Relaxed structures: F-43m InP(110) on C2/m Ga2O3(100)

3 cells of InP(110) on 4 of Ga2O3(100), with [001] along [001]; the film is strained by −1.3% and −2.6% in the plane and +1.5% along its normal. The learned potential PET-MAD placed the film on the substrate, for up to three pairs of terminations. DFT then relaxed up to 6 Å on each side of the interface, with the rest of the substrate held and the rest of the film rigid, and the same atoms of each slab alone.

The interface (64 Ga, 33 In, 96 O and 33 P atoms), relaxed in r2SCAN+rVV10:
226
Lattice="0 5.807 0 -12.1587 0 0 0 0 60.48" pbc="T T F"
O -10.641 1.219 7.409
O -7.601 1.219 7.409
O -4.562 1.219 7.409
O -1.522 1.219 7.409
O -10.639 4.522 7.428
O -7.599 4.522 7.428
O -4.56 4.522 7.428
O -1.52 4.522 7.428
Ga -9.121 5.777 7.686
Ga -6.081 5.777 7.686
Ga -3.042 5.777 7.686
Ga -0.002 5.777 7.686
Ga -10.639 2.866 8.287
Ga -7.6 2.866 8.287
Ga -4.56 2.866 8.287
Ga -1.52 2.866 8.287
O -9.12 2.854 9.349
O -6.08 2.854 9.349
O -3.04 2.854 9.349
O 0 2.854 9.349
O -9.119 5.8 9.577
O -6.079 5.8 9.577
O -3.04 5.8 9.577
O 0 5.8 9.577
Ga -10.639 5.769 10.592
Ga -7.599 5.769 10.592
Ga -4.559 5.769 10.592
Ga -1.52 5.769 10.592
Ga -9.121 2.958 11.298
Ga -6.081 2.958 11.298
Ga -3.042 2.958 11.298
Ga -0.002 2.958 11.298
O -10.641 4.153 11.433
O -7.601 4.153 11.433
O -4.561 4.153 11.433
O -1.522 4.153 11.433
O -10.64 1.573 11.502
O -7.6 1.573 11.502
O -4.561 1.573 11.502
O -1.521 1.573 11.502
O -9.119 2.749 13.321
O -6.079 2.749 13.321
O -3.04 2.749 13.321
O 0 2.749 13.321
O -9.119 0.141 13.409
O -6.079 0.141 13.409
O -3.04 0.141 13.409
O 0 0.141 13.409
Ga -10.639 1.353 13.489
Ga -7.599 1.353 13.489
Ga -4.559 1.353 13.489
Ga -1.52 1.353 13.489
Ga -9.119 4.341 14.297
Ga -6.079 4.341 14.297
Ga -3.04 4.341 14.297
Ga 0 4.341 14.297
O -10.639 4.299 15.336
O -7.599 4.299 15.336
O -4.559 4.299 15.336
O -1.52 4.299 15.336
O -10.639 1.485 15.42
O -7.599 1.485 15.42
O -4.559 1.485 15.42
O -1.52 1.485 15.42
Ga -9.119 1.442 16.458
Ga -6.079 1.442 16.458
Ga -3.04 1.442 16.458
Ga 0 1.442 16.458
Ga -10.639 4.431 17.266
Ga -7.599 4.431 17.266
Ga -4.559 4.431 17.266
Ga -1.52 4.431 17.266
O -9.119 5.643 17.346
O -6.079 5.643 17.346
O -3.04 5.643 17.346
O 0 5.643 17.346
O -9.119 3.035 17.434
O -6.079 3.035 17.434
O -3.04 3.035 17.434
O 0 3.035 17.434
O -10.639 4.206 19.263
O -7.599 4.206 19.263
O -4.559 4.206 19.263
O -1.52 4.206 19.263
O -10.639 1.599 19.351
O -7.599 1.599 19.351
O -4.559 1.599 19.351
O -1.52 1.599 19.351
Ga -9.119 2.811 19.431
Ga -6.079 2.811 19.431
Ga -3.04 2.811 19.431
Ga 0 2.811 19.431
Ga -10.639 5.799 20.238
Ga -7.599 5.799 20.238
Ga -4.559 5.799 20.238
Ga -1.52 5.799 20.238
O -9.119 5.756 21.277
O -6.079 5.756 21.277
O -3.04 5.756 21.277
O 0 5.756 21.277
O -9.119 2.943 21.361
O -6.079 2.943 21.361
O -3.04 2.943 21.361
O 0 2.943 21.361
Ga -10.639 2.9 22.4
Ga -7.599 2.9 22.4
Ga -4.559 2.9 22.4
Ga -1.52 2.9 22.4
Ga -9.119 0.081 23.207
Ga -6.079 0.081 23.207
Ga -3.04 0.081 23.207
Ga 0 0.081 23.207
O -10.639 1.293 23.287
O -7.599 1.293 23.287
O -4.559 1.293 23.287
O -1.52 1.293 23.287
O -10.639 4.492 23.375
O -7.599 4.492 23.375
O -4.559 4.492 23.375
O -1.52 4.492 23.375
O -9.152 3.055 25.218
O -6.049 3.057 25.215
O -9.154 5.648 25.174
O -6.047 5.649 25.172
O -3.005 5.682 25.238
O -0.031 5.681 25.24
O -3.006 3.052 25.318
O -0.032 3.051 25.325
Ga -7.6 4.232 25.32
Ga -10.66 4.259 25.363
Ga -4.538 4.259 25.36
Ga -1.52 4.281 25.415
Ga -9.17 1.45 26.087
Ga -6.029 1.452 26.081
Ga -2.998 1.46 26.244
Ga -0.033 1.458 26.249
O -7.599 1.42 27.007
O -10.635 1.445 27.208
O -4.559 1.458 27.194
O -7.601 4.352 27.197
O -10.656 4.357 27.285
O -4.544 4.369 27.275
O -1.516 1.478 27.371
O -1.525 4.359 27.413
Ga -6.1 4.318 28.25
Ga -9.098 4.311 28.256
Ga -12.12 4.353 28.396
Ga -3.09 4.38 28.399
Ga -7.596 1.378 28.872
O -9.04 0.114 29.143
O -6.142 0.123 29.131
Ga -10.523 1.394 29.149
Ga -4.669 1.418 29.127
O -9.02 2.703 29.148
O -6.18 2.708 29.135
O -12.066 0.164 29.313
O -3.125 0.2 29.299
Ga -1.5 1.274 29.345
O -11.971 2.85 29.499
O -3.28 2.896 29.514
P -9.724 1.569 31.707
P -5.542 1.567 31.705
P -1.551 1.605 31.748
In -11.706 3.037 31.834
In -3.558 3.042 31.814
In -7.631 2.865 32.052
P -11.698 4.589 33.834
P -7.63 4.631 33.849
P -3.566 4.587 33.824
In -9.701 0.283 33.859
In -5.56 0.288 33.858
In -1.553 0.256 33.875
P -9.652 1.686 35.97
P -5.61 1.686 35.972
P -1.553 1.688 35.962
In -11.68 3.174 35.956
In -7.63 3.192 35.959
In -3.583 3.178 35.951
In -9.658 0.276 38.071
In -5.605 0.276 38.071
In -1.552 0.276 38.071
P -11.684 4.588 38.07
P -7.631 4.588 38.07
P -3.578 4.588 38.07
P -9.657 1.685 40.182
P -5.605 1.685 40.182
P -1.552 1.685 40.182
In -11.684 3.179 40.182
In -7.631 3.179 40.182
In -3.578 3.179 40.182
In -9.658 0.276 42.293
In -5.605 0.276 42.293
In -1.552 0.276 42.293
P -11.684 4.588 42.293
P -7.631 4.588 42.293
P -3.578 4.588 42.293
P -9.657 1.685 44.405
P -5.605 1.685 44.405
P -1.552 1.685 44.405
In -11.684 3.179 44.405
In -7.631 3.179 44.405
In -3.578 3.179 44.405
In -9.658 0.276 46.516
In -5.605 0.276 46.516
In -1.552 0.276 46.516
P -11.684 4.588 46.516
P -7.631 4.588 46.516
P -3.578 4.588 46.516
In -11.683 3.157 48.591
In -7.63 3.157 48.591
In -3.577 3.157 48.591
P -9.657 1.653 48.652
P -5.604 1.653 48.652
P -1.551 1.653 48.652
P -11.683 4.582 50.704
P -7.63 4.582 50.704
P -3.578 4.582 50.704
In -9.657 0.269 50.821
In -5.604 0.269 50.821
In -1.551 0.269 50.821
In -11.687 2.758 52.407
In -7.634 2.758 52.407
In -3.581 2.758 52.407
P -9.659 1.491 53.088
P -5.607 1.491 53.088
P -1.554 1.491 53.088

The strained slab of F-43m InP(110) alone (33 In and 33 P atoms), relaxed in r2SCAN+rVV10:
66
Lattice="0 5.807 0 -12.1587 0 0 0 0 35.84" pbc="T T F"
P -9.666 1.462 7.114
P -5.614 1.463 7.114
P -1.561 1.463 7.114
In -11.693 2.738 7.795
In -7.64 2.737 7.795
In -3.587 2.738 7.795
In -9.666 0.259 9.378
In -5.613 0.26 9.378
In -1.56 0.26 9.378
P -11.692 4.566 9.508
P -7.639 4.566 9.508
P -3.586 4.566 9.508
P -9.665 1.631 11.558
P -5.612 1.631 11.558
P -1.56 1.631 11.558
In -11.692 3.135 11.618
In -7.639 3.135 11.618
In -3.586 3.135 11.618
In -9.666 0.255 13.698
In -5.613 0.255 13.698
In -1.56 0.255 13.698
P -11.692 4.567 13.697
P -7.639 4.567 13.697
P -3.586 4.567 13.697
P -9.665 1.664 15.809
P -5.613 1.664 15.809
P -1.56 1.664 15.809
In -11.692 3.158 15.809
In -7.639 3.158 15.809
In -3.586 3.158 15.809
In -9.666 0.255 17.921
In -5.613 0.255 17.921
In -1.56 0.255 17.921
P -11.692 4.567 17.92
P -7.639 4.567 17.92
P -3.586 4.567 17.92
P -9.665 1.664 20.032
P -5.613 1.664 20.032
P -1.56 1.664 20.032
In -11.692 3.158 20.032
In -7.639 3.158 20.032
In -3.586 3.158 20.032
In -9.666 0.255 22.144
In -5.613 0.255 22.144
In -1.56 0.255 22.144
P -11.692 4.567 22.143
P -7.639 4.567 22.143
P -3.586 4.567 22.143
In -11.691 3.136 24.218
In -7.638 3.136 24.218
In -3.585 3.136 24.218
P -9.665 1.632 24.279
P -5.612 1.632 24.279
P -1.559 1.632 24.279
P -11.691 4.561 26.331
P -7.638 4.561 26.331
P -3.586 4.561 26.331
In -9.665 0.248 26.448
In -5.612 0.248 26.448
In -1.559 0.248 26.448
In -11.695 2.737 28.034
In -7.642 2.737 28.034
In -3.589 2.737 28.034
P -9.668 1.47 28.715
P -5.615 1.47 28.715
P -1.562 1.47 28.715
